Relaxed structures from a DFT study of an N vacancy near the interface of SiO2 on Si3N4

They can include metastable forms and reference structures, such as a clean host or a free molecule. Learned potentials proposed many of the starting structures, and made any amorphous part.

A periodic cell (H11N80O75Si97, charge -1), relaxed in HSE06:
263
Lattice="11.3 0 0 0 11.3 0 0.0291 0.0511 25.4063" pbc="T T T"
Si 1.034 7.924 0.004
Si 6.852 8.604 0.249
O 6.288 10.125 0.159
Si 3.205 9.706 0.33
O 8.996 5.885 0.364
N 1.782 6.453 0.356
O 10.462 10.56 0.388
N 10.707 7.847 0.453
Si 9.623 2.214 0.755
O 4.994 5.889 0.784
N 4.181 8.34 0.819
N 1.664 9.255 0.903
O 11.07 2.918 0.987
Si 1.136 1.994 1.11
Si 6.121 4.761 1.085
N 3.766 11.115 1.12
N 8.281 3.059 1.318
Si 3.466 3.795 1.334
Si 5.497 10.881 1.314
Si 9.997 6.587 1.426
N 6.259 1.006 1.653
O 2.554 2.501 1.697
N 5.078 3.481 1.725
N 6.615 7.934 1.826
N 9.257 0.85 1.916
Si 10.608 11.097 1.949
N 11.193 5.477 2.01
Si 1.51 6.104 1.975
Si 7.758 1.573 2.124
N 0.654 0.861 2.277
N 2.688 4.921 2.332
N 7.104 5.251 2.422
Si 5.022 8.383 2.384
Si 1.307 9.174 2.61
Si 5.5 2.132 2.745
Si 8.025 3.87 2.83
N 5.195 10.019 2.82
N 9.133 7.076 2.9
N 10.984 9.741 2.914
Si 3.747 10.989 2.923
Si 7.379 6.889 2.952
H 10.278 9.016 2.992
N 1.468 7.516 3.066
N 7.05 2.533 3.437
Si 10.971 4.583 3.469
H 3.591 6.865 3.466
N 2.381 10.152 3.565
N 4.296 1.238 3.654
N 9.493 3.797 3.738
N 4.385 7.447 3.679
N 0.859 3.38 3.764
Si 0.69 1.645 3.917
Si 2.36 4.2 3.85
H 9.683 1.548 4.275
Si 9.628 6.682 4.544
N 10.527 1.144 4.646
N 11.148 5.983 4.636
N 6.793 7.326 4.56
N 2.406 5.641 4.704
Si 1.34 6.898 4.711
N 1.966 1.096 4.959
N 3.415 3.498 4.989
Si 3.528 1.84 5.138
N 8.408 5.497 5.093
H 7.392 2.455 5.232
Si 5.216 7.163 5.156
Si 1.936 10.668 5.19
Si 9.04 3.979 5.456
N 9.201 7.733 5.829
Si 3.296 4.973 5.946
Si 7.744 6.791 5.903
N 0.456 10.263 5.915
Si 10.432 0.115 5.986
N 8.069 2.686 5.963
N 4.862 5.625 6.016
N 1.877 7.707 6.154
H 10.843 5.009 6.347
N 3.155 10.152 6.286
N 9.015 10.552 6.389
H 5.631 10.697 6.367
N 5.046 8.24 6.53
N 10.196 4.284 6.631
N 4.245 1.554 6.685
Si 3.36 8.517 6.8
Si 9.2 8.907 7.045
Si 4.385 11.15 6.988
N 2.26 5.181 7.322
N 6.977 6.546 7.39
N 10.843 0.672 7.525
Si 5.784 5.263 7.451
Si 7.527 2.488 7.57
N 6.114 3.554 7.677
Si 1.798 6.815 7.681
N 7.566 9.164 7.733
Si 0.649 10.506 7.672
Si 6.259 8.116 7.849
Si 8.004 10.845 7.776
N 6.891 0.884 7.955
Si 4.71 2.574 8.102
N 1.865 0.32 8.223
Si 10.299 3.777 8.224
N 0.631 3.151 8.253
N 3.147 7.654 8.289
Si 0.674 1.492 8.467
N 9.024 2.649 8.461
Si 1.976 4.105 8.604
N 0.432 7.014 8.702
N 4.386 10.912 8.691
Si 10.997 8.643 8.807
N 3.303 3.151 8.88
N 4.891 5.565 8.86
N 8.966 11.026 9.197
Si 5.761 0.443 9.266
Si 4.26 7.042 9.445
Si 9.537 1.349 9.489
N 10.209 4.899 9.526
N 5.583 8.161 9.466
Si 2.814 11.062 9.535
H 5.272 5.024 9.627
N 5.139 1.923 9.731
N 11.182 1.27 9.987
N 2.282 9.613 10.022
N 1.705 4.982 10.072
Si 0.211 5.87 10.064
H 9.517 4.643 10.216
N 6.52 10.682 10.32
Si 3.607 2.393 10.436
N 10.935 8.829 10.569
Si 8.12 11.166 10.674
N 2.483 1.127 10.757
H 8.817 7.262 10.832
Si 5.887 9.168 10.83
N 8.531 1.556 10.876
N 3.848 6.539 11.04
Si 1.257 9.275 11.226
Si 2.877 5.107 11.325
Si 0.723 0.897 11.388
Si 9.998 7.746 11.561
N 3.667 3.592 11.703
N 11.145 6.425 11.691
O 7.101 8.793 11.891
N 4.551 9.174 11.948
N 0.88 10.665 12.202
Si 3.735 7.7 12.298
N 8.735 10.816 12.253
Si 9.113 1.235 12.432
N 2.009 8.088 12.361
N 10.809 1.664 12.573
O 2.122 5.464 12.726
O 5.632 4.781 12.937
Si 1.094 6.717 12.856
Si 7.455 9.989 12.977
N 6.098 11.102 13.025
Si 4.523 3.605 13.239
N 9.639 8.274 13.175
Si 4.634 10.256 13.305
H 10.176 9.108 13.391
O 3.243 11.059 13.479
O 8.022 1.747 13.563
O 5.38 2.284 13.571
Si 1.665 10.721 13.702
O 7.481 6.804 13.825
N 4.644 7.089 13.751
Si 6.518 1.206 13.905
Si 6.023 6.032 13.883
Si 0.123 1.906 14.115
O 1.127 3.157 14.26
Si 8.472 7.986 14.409
O 0.997 0.618 14.536
O 0.784 6.926 14.458
O 3.581 3.787 14.599
N 7.609 9.471 14.618
O 1.399 9.472 14.668
N 4.885 9.59 14.904
O 10.231 2.077 15.179
Si 4.506 7.966 15.231
O 6.232 5.248 15.301
O 6.456 0.583 15.427
Si 2.243 3.334 15.425
Si 1.48 8.057 15.407
Si 6.335 10.239 15.591
O 3.013 7.708 15.769
O 9.2 7.752 15.839
O 2.436 1.908 16.24
O 5.574 7.436 16.362
O 1.568 4.404 16.497
Si 6.337 6.034 16.697
Si 10.259 1.963 16.776
O 10.513 5.805 16.833
O 0.816 8.251 16.871
O 8.782 1.525 17.197
Si 9.329 6.844 17.168
O 6.231 10.023 17.214
Si 1.725 0.902 17.349
O 0.119 0.96 17.259
O 7.832 6.209 17.302
Si 0.216 4.672 17.392
O 10.595 3.363 17.465
O 1.999 10.578 17.477
O 5.532 5.133 17.731
Si 1.238 9.257 18.081
O 4.723 2.803 18.396
Si 8.009 1.796 18.573
O 7.322 3.264 18.607
O 9.683 7.574 18.591
Si 5.876 10.787 18.599
O 4.417 0.171 18.744
O 2.299 1.571 18.714
Si 5.844 3.923 18.732
O 6.86 0.726 18.757
O 11.134 9.726 18.752
O 0.552 5.059 18.912
Si 3.857 1.645 19.127
O 2.1 8.39 19.186
Si 10.001 8.868 19.53
O 9.077 1.502 19.742
O 8.581 9.588 19.779
O 6.058 9.832 19.907
O 5.756 4.636 20.173
O 3.826 6.551 20.216
Si 0.726 4.949 20.506
Si 2.494 7.46 20.473
O 3.917 2.092 20.678
O 1.832 3.793 20.737
O 1.303 6.423 20.913
Si 7.378 9.829 20.85
Si 4.833 5.6 21.08
O 10.602 8.742 21.051
Si 8.971 0.974 21.266
O 10.651 4.521 21.308
Si 3.125 3.22 21.518
O 7.668 11.307 21.506
O 10.237 0.046 21.638
O 2.856 8.433 21.73
O 3.996 4.517 21.953
O 5.775 6.525 21.984
O 7.263 8.688 21.998
O 8.956 2.384 22.066
Si 10.835 9.938 22.154
O 1.113 10.243 22.383
Si 10.04 3.528 22.479
O 2.651 2.444 22.831
Si 6.799 7.387 22.877
O 11.28 2.658 23.019
Si 2.177 9.183 22.982
O 8.07 6.46 23.282
O 10.139 9.454 23.526
Si 1.399 2.915 23.71
O 9.324 4.313 23.701
O 1.438 4.595 23.765
O 1.263 8.133 23.817
O 3.661 6.517 24.019
O 3.206 9.807 24.081
Si 8.32 5.341 24.444
N 6.095 7.771 24.392
Si 2.525 5.48 24.599
H 9.541 1.761 24.794
O 1.48 1.87 24.946
O 6.916 4.729 25.021
Si 4.695 7.14 25.142
Si 9.946 9.248 25.116
O 3.335 4.205 25.193
O 8.422 8.861 25.342

A periodic cell (H11N80O75Si97, charge -2, net moment 1 μB), relaxed in HSE06:
263
Lattice="11.3 0 0 0 11.3 0 0.0291 0.0511 25.4063" pbc="T T T"
O 6.291 10.122 0.139
Si 6.857 8.603 0.236
O 8.997 5.892 0.346
N 1.788 6.463 0.342
Si 3.211 9.716 0.312
N 10.714 7.854 0.438
O 10.471 10.568 0.372
Si 9.634 2.217 0.736
O 5 5.89 0.773
N 4.182 8.344 0.796
N 1.67 9.264 0.884
O 11.077 2.932 0.956
Si 1.143 2.009 1.094
Si 6.124 4.758 1.075
N 3.778 11.125 1.097
N 8.293 3.059 1.299
Si 3.474 3.813 1.327
Si 5.505 10.883 1.296
Si 10.001 6.592 1.404
N 6.275 1.004 1.631
O 2.554 2.525 1.687
N 5.084 3.479 1.708
N 6.613 7.933 1.809
N 9.272 0.856 1.902
Si 10.625 11.111 1.934
N 11.204 5.499 1.997
Si 1.522 6.124 1.966
Si 7.772 1.571 2.11
N 0.666 0.879 2.256
N 2.71 4.95 2.322
N 7.109 5.24 2.41
Si 5.019 8.382 2.364
Si 1.318 9.185 2.593
Si 5.515 2.131 2.725
Si 8.039 3.864 2.812
N 5.196 10.018 2.798
Si 7.376 6.878 2.926
N 9.123 7.072 2.86
H 10.288 9.02 2.932
N 10.991 9.749 2.893
Si 3.755 11.001 2.902
N 1.49 7.533 3.057
N 7.064 2.531 3.418
H 3.589 6.856 3.41
Si 10.972 4.63 3.469
N 2.381 10.175 3.533
N 4.309 1.245 3.623
N 4.387 7.424 3.638
N 0.866 3.424 3.734
N 9.493 3.843 3.726
Si 2.371 4.228 3.839
Si 0.721 1.692 3.89
H 9.719 1.633 4.303
Si 9.629 6.762 4.518
N 6.784 7.235 4.543
N 10.575 1.223 4.634
N 11.146 6.047 4.623
N 2.402 5.651 4.716
Si 1.349 6.92 4.714
N 1.988 1.121 4.92
N 3.425 3.51 4.959
Si 3.552 1.853 5.116
Si 5.2 7.118 5.123
H 7.441 2.467 5.245
N 8.541 5.542 5.202
Si 1.932 10.697 5.161
Si 9.109 3.982 5.471
N 9.111 7.942 5.662
Si 8.2 9.416 5.749
Si 7.783 6.811 5.919
N 0.447 10.302 5.871
Si 10.472 0.215 5.982
N 8.131 2.703 5.958
Si 3.295 4.96 5.953
N 4.858 5.615 6.011
H 5.627 10.754 6.093
N 1.884 7.701 6.168
N 3.149 10.163 6.235
N 8.934 10.869 6.231
H 10.959 4.92 6.357
N 5.019 8.243 6.437
N 4.283 1.559 6.638
N 10.331 4.166 6.597
Si 3.36 8.533 6.756
Si 4.447 11.139 6.869
N 2.267 5.144 7.343
Si 5.821 5.268 7.428
N 6.969 6.607 7.375
N 7.399 9.333 7.356
N 10.865 0.627 7.567
Si 7.587 2.468 7.57
N 6.18 3.575 7.597
Si 0.637 10.499 7.622
Si 1.861 6.787 7.697
Si 6.219 8.191 7.767
Si 8.119 10.856 7.777
N 6.96 0.859 7.897
Si 4.79 2.582 8.055
Si 10.395 3.694 8.221
N 1.865 0.238 8.278
N 0.705 3.053 8.295
N 3.211 7.668 8.263
N 9.071 2.62 8.486
N 4.473 10.793 8.542
Si 0.674 1.4 8.631
Si 2.036 4.025 8.634
N 4.931 5.55 8.839
N 3.394 3.112 8.881
N 0.627 7.101 8.857
Si 5.805 0.404 9.172
N 8.988 10.99 9.235
Si 0.65 8.802 9.286
N 10.332 4.898 9.443
Si 4.317 7.022 9.432
N 5.622 8.169 9.426
Si 2.935 10.977 9.499
Si 9.531 1.356 9.617
N 5.335 1.946 9.602
H 5.249 4.956 9.595
H 9.399 5.155 9.733
N 2.089 9.537 10.019
N 11.161 1.272 10.129
N 1.752 4.918 10.083
Si 0.299 5.844 10.094
N 6.5 10.646 10.285
Si 3.806 2.262 10.407
N 3.088 0.808 10.698
Si 8.083 11.124 10.687
H 8.933 7.315 10.785
N 11.092 8.867 10.785
Si 5.845 9.169 10.824
N 8.415 1.516 10.905
N 3.868 6.525 11.02
Si 2.932 5.036 11.316
Si 1.297 9.404 11.532
Si 10.083 7.745 11.601
Si 0.679 1.328 11.731
N 3.74 3.534 11.662
N 11.202 6.394 11.711
O 7.009 8.746 11.915
N 4.47 9.181 11.92
Si 3.763 7.656 12.313
N 0.897 10.799 12.347
N 8.611 10.787 12.293
Si 8.891 1.225 12.518
N 2.076 8.092 12.483
O 2.197 5.459 12.72
N 10.462 1.7 12.764
Si 1.145 6.69 12.883
O 5.626 4.689 12.999
Si 7.344 9.951 12.999
N 5.996 11.062 13.052
N 9.629 8.257 13.194
Si 4.449 3.558 13.266
Si 4.523 10.25 13.321
H 10.102 9.137 13.388
O 7.801 1.745 13.629
O 5.191 2.204 13.691
N 4.679 7.035 13.742
O 3.213 11.121 13.658
O 7.496 6.736 13.818
Si 1.611 10.863 13.849
Si 6.04 5.962 13.897
Si 6.348 1.148 13.977
Si 11.303 1.993 14.163
O 0.995 3.26 14.367
Si 8.447 7.95 14.405
O 0.76 6.926 14.464
O 3.493 3.823 14.611
N 7.535 9.408 14.632
O 0.847 0.69 14.704
O 1.379 9.53 14.751
N 4.818 9.522 14.903
Si 4.472 7.901 15.218
O 10.177 2.237 15.312
O 6.251 5.217 15.336
Si 1.459 8.075 15.399
O 6.336 0.501 15.488
Si 2.168 3.368 15.459
Si 6.255 10.157 15.612
O 2.977 7.641 15.74
O 9.155 7.721 15.851
O 2.397 1.945 16.284
O 5.526 7.398 16.377
O 1.545 4.424 16.591
Si 6.307 6.015 16.722
Si 10.236 2.012 16.874
O 10.45 5.768 16.865
O 0.812 8.229 16.886
O 8.755 1.531 17.25
Si 9.284 6.828 17.185
O 6.167 9.949 17.247
O 0.072 0.973 17.346
Si 1.677 0.916 17.36
O 7.785 6.211 17.362
Si 0.185 4.683 17.463
O 1.966 10.588 17.483
O 10.595 3.363 17.669
O 5.489 5.111 17.747
Si 1.216 9.259 18.074
O 4.692 2.774 18.393
Si 7.961 1.775 18.605
O 7.275 3.24 18.65
O 9.649 7.576 18.601
Si 5.837 10.749 18.613
O 2.268 1.55 18.745
Si 5.8 3.901 18.741
O 11.11 9.725 18.749
O 4.385 0.143 18.779
O 6.828 0.684 18.767
O 0.535 5.173 18.958
Si 3.826 1.623 19.133
O 2.072 8.4 19.202
Si 9.979 8.871 19.524
O 9.024 1.495 19.781
O 8.566 9.605 19.79
O 6.033 9.812 19.937
O 5.712 4.617 20.183
O 3.811 6.561 20.216
Si 0.716 4.985 20.537
Si 2.483 7.476 20.481
O 3.904 2.102 20.679
O 1.81 3.808 20.737
Si 7.363 9.827 20.861
O 1.313 6.443 20.985
O 10.586 8.744 21.047
Si 4.809 5.603 21.079
Si 8.943 0.967 21.297
O 10.641 4.535 21.334
Si 3.107 3.23 21.508
O 7.645 11.294 21.546
O 10.219 0.049 21.655
O 2.874 8.46 21.724
O 3.964 4.532 21.963
O 5.767 6.52 21.977
O 7.27 8.676 22.002
O 8.943 2.379 22.098
Si 10.826 9.938 22.145
O 1.104 10.25 22.371
Si 10.036 3.523 22.487
O 2.645 2.447 22.822
Si 6.798 7.374 22.866
O 11.278 2.652 23.018
Si 2.179 9.201 22.969
O 8.068 6.44 23.263
O 10.139 9.448 23.519
Si 1.398 2.917 23.703
O 9.331 4.303 23.717
O 1.433 4.596 23.765
O 1.272 8.143 23.803
O 3.665 6.519 24.006
O 3.207 9.829 24.065
Si 8.319 5.335 24.435
N 6.104 7.763 24.382
Si 2.526 5.485 24.587
H 9.547 1.753 24.78
O 1.494 1.869 24.935
O 6.916 4.724 25.011
Si 4.699 7.139 25.129
Si 9.951 9.254 25.108
O 3.339 4.214 25.184
O 8.429 8.866 25.341
Si 1.07 7.985 25.394

A periodic cell (H11N80O75Si97, charge -3), relaxed in HSE06:
263
Lattice="11.3 0 0 0 11.3 0 0.0291 0.0511 25.4063" pbc="T T T"
O 6.282 10.12 0.142
Si 6.85 8.601 0.243
O 9.003 5.89 0.334
N 1.779 6.465 0.344
Si 3.208 9.715 0.32
N 10.705 7.854 0.435
O 10.458 10.572 0.383
Si 9.617 2.215 0.748
O 4.994 5.877 0.758
N 4.173 8.338 0.794
O 11.064 2.931 0.944
N 1.663 9.268 0.885
Si 1.13 2.012 1.101
Si 6.124 4.753 1.076
N 3.772 11.129 1.093
N 8.278 3.055 1.313
Si 3.466 3.814 1.333
Si 5.501 10.879 1.307
Si 9.991 6.592 1.414
N 6.271 1.001 1.638
O 2.544 2.528 1.687
N 5.077 3.475 1.702
N 6.603 7.921 1.803
N 9.267 0.862 1.909
N 11.198 5.498 1.996
Si 1.511 6.125 1.97
Si 10.614 11.114 1.952
Si 7.765 1.563 2.139
N 0.655 0.885 2.262
N 2.703 4.953 2.324
N 7.103 5.242 2.404
Si 5.015 8.373 2.371
Si 1.31 9.186 2.6
Si 5.507 2.129 2.729
Si 8.027 3.868 2.824
N 5.172 10.009 2.792
Si 7.375 6.881 2.939
N 9.119 7.063 2.855
N 10.99 9.752 2.898
Si 3.744 10.999 2.905
H 10.267 9.051 3.014
N 1.488 7.534 3.055
N 7.048 2.536 3.429
H 3.592 6.827 3.392
Si 10.954 4.65 3.484
N 2.371 10.179 3.536
N 4.3 1.244 3.622
N 4.377 7.407 3.63
N 0.85 3.434 3.733
N 9.473 3.867 3.742
Si 2.357 4.23 3.843
Si 0.709 1.702 3.903
H 9.717 1.669 4.357
Si 9.629 6.813 4.542
N 6.771 7.199 4.539
N 11.142 6.061 4.619
N 10.573 1.233 4.652
N 2.398 5.652 4.72
Si 1.342 6.921 4.715
N 1.986 1.128 4.92
N 3.413 3.509 4.956
Si 3.548 1.854 5.12
Si 5.2 7.099 5.117
N 8.559 5.593 5.25
Si 1.925 10.705 5.168
H 7.441 2.489 5.251
Si 8.07 9.589 5.408
Si 9.093 4.028 5.491
N 9.101 8.029 5.615
Si 7.815 6.91 5.934
N 0.445 10.318 5.881
Si 10.45 0.218 6.003
N 8.129 2.731 5.962
Si 3.295 4.958 5.955
N 4.859 5.595 6.009
H 5.62 10.753 6.089
N 1.869 7.704 6.168
N 3.142 10.166 6.238
N 8.943 10.877 6.243
H 10.954 4.937 6.373
N 4.992 8.225 6.419
N 4.28 1.563 6.643
N 10.345 4.163 6.599
Si 3.35 8.531 6.745
Si 4.448 11.137 6.871
N 2.261 5.145 7.344
N 7.343 9.35 7.288
Si 5.84 5.275 7.42
N 6.964 6.625 7.37
N 10.87 0.634 7.594
Si 7.599 2.451 7.571
N 6.193 3.574 7.615
Si 0.631 10.5 7.622
Si 1.853 6.789 7.694
Si 6.216 8.214 7.738
Si 8.123 10.791 7.732
N 6.974 0.847 7.904
Si 4.804 2.583 8.057
Si 10.403 3.68 8.218
N 1.875 0.228 8.271
N 0.716 3.047 8.312
N 3.199 7.672 8.262
N 9.088 2.602 8.481
N 4.471 10.796 8.549
Si 0.696 1.394 8.641
Si 2.043 4.026 8.634
N 4.932 5.551 8.828
N 3.405 3.121 8.883
N 0.626 7.1 8.865
Si 5.823 0.396 9.159
N 8.987 10.947 9.219
Si 0.653 8.804 9.284
N 10.337 4.889 9.44
Si 4.318 7.023 9.416
N 5.611 8.172 9.417
Si 2.938 10.978 9.497
Si 9.554 1.304 9.576
N 5.33 1.93 9.607
H 5.249 4.958 9.584
H 9.402 5.198 9.667
N 2.091 9.538 10.027
N 11.181 1.246 10.138
N 1.753 4.913 10.088
Si 0.3 5.839 10.09
N 6.494 10.645 10.297
Si 3.804 2.26 10.398
N 3.045 0.825 10.695
Si 8.09 11.102 10.663
H 8.936 7.309 10.787
N 11.096 8.861 10.789
Si 5.841 9.162 10.808
N 8.435 1.489 10.876
N 3.87 6.522 11.013
Si 2.936 5.036 11.312
Si 1.3 9.394 11.533
Si 10.089 7.739 11.599
Si 0.677 1.295 11.741
N 3.74 3.532 11.664
N 11.205 6.387 11.714
O 6.995 8.73 11.914
N 4.467 9.177 11.919
Si 3.766 7.651 12.304
N 8.607 10.771 12.282
N 0.895 10.78 12.36
Si 8.886 1.209 12.491
N 2.08 8.085 12.49
O 2.205 5.456 12.722
N 10.453 1.677 12.76
Si 1.149 6.683 12.881
O 5.637 4.681 12.998
Si 7.337 9.943 12.983
N 5.992 11.055 13.055
N 9.636 8.252 13.195
Si 4.453 3.555 13.259
Si 4.521 10.242 13.314
H 10.086 9.149 13.367
O 7.797 1.739 13.605
O 5.19 2.2 13.693
N 4.687 7.028 13.74
O 3.219 11.122 13.659
O 7.505 6.728 13.823
Si 6.047 5.957 13.892
Si 1.618 10.86 13.854
Si 6.349 1.144 13.966
Si 0.032 1.986 14.129
O 1.007 3.267 14.364
Si 8.451 7.952 14.4
O 0.766 6.92 14.468
O 3.506 3.827 14.613
N 7.534 9.404 14.622
O 0.858 0.684 14.718
O 1.399 9.527 14.762
N 4.816 9.517 14.902
Si 4.479 7.895 15.213
O 10.206 2.242 15.292
O 6.257 5.211 15.335
Si 1.47 8.067 15.398
O 6.342 0.501 15.483
Si 2.178 3.373 15.454
Si 6.256 10.156 15.598
O 2.986 7.627 15.744
O 9.154 7.728 15.853
O 2.406 1.952 16.286
O 5.533 7.394 16.377
O 1.556 4.43 16.589
Si 6.315 6.012 16.718
Si 10.247 2.019 16.851
O 10.459 5.775 16.859
O 0.822 8.224 16.887
O 8.762 1.547 17.23
Si 9.29 6.831 17.181
O 6.169 9.947 17.236
O 0.074 0.979 17.347
Si 1.679 0.919 17.353
O 7.793 6.206 17.359
Si 0.193 4.688 17.455
O 1.968 10.59 17.484
O 10.601 3.368 17.654
O 5.498 5.11 17.747
Si 1.221 9.258 18.072
O 4.699 2.776 18.397
Si 7.973 1.775 18.59
O 9.654 7.572 18.602
Si 5.845 10.75 18.601
O 6.838 0.684 18.746
O 2.273 1.548 18.741
O 7.282 3.239 18.653
Si 5.808 3.902 18.742
O 11.114 9.72 18.749
O 4.394 0.146 18.775
O 0.538 5.173 18.952
Si 3.829 1.624 19.132
O 2.078 8.402 19.203
Si 9.984 8.867 19.526
O 9.034 1.484 19.765
O 8.569 9.601 19.785
O 6.04 9.816 19.927
O 5.718 4.62 20.183
O 3.81 6.558 20.214
Si 0.718 4.984 20.532
Si 2.485 7.476 20.484
O 3.902 2.099 20.68
O 1.815 3.81 20.728
Si 7.366 9.825 20.857
O 1.312 6.443 20.98
Si 4.81 5.603 21.079
O 10.585 8.741 21.05
Si 8.951 0.965 21.285
O 10.643 4.533 21.325
Si 3.105 3.229 21.51
O 7.649 11.296 21.533
O 10.224 0.044 21.644
O 2.874 8.457 21.727
O 3.969 4.528 21.958
O 5.765 6.526 21.971
O 7.268 8.676 21.996
O 8.949 2.379 22.078
Si 10.829 9.936 22.151
O 1.108 10.245 22.364
Si 10.037 3.523 22.483
O 2.639 2.449 22.821
Si 6.795 7.377 22.872
O 11.28 2.654 23.012
Si 2.178 9.197 22.976
O 8.062 6.439 23.256
O 10.141 9.459 23.525
Si 1.395 2.922 23.71
O 9.322 4.304 23.701
O 1.429 4.601 23.755
O 1.267 8.143 23.804
O 3.658 6.516 24.003
O 3.205 9.828 24.066
Si 8.316 5.335 24.435
N 6.095 7.766 24.379
Si 2.518 5.488 24.593
H 9.523 1.76 24.787
O 1.488 1.873 24.937
O 6.914 4.72 25.004
Si 4.692 7.138 25.13
Si 9.943 9.258 25.119
O 3.321 4.21 25.185
O 8.417 8.864 25.317
Si 1.061 7.988 25.401
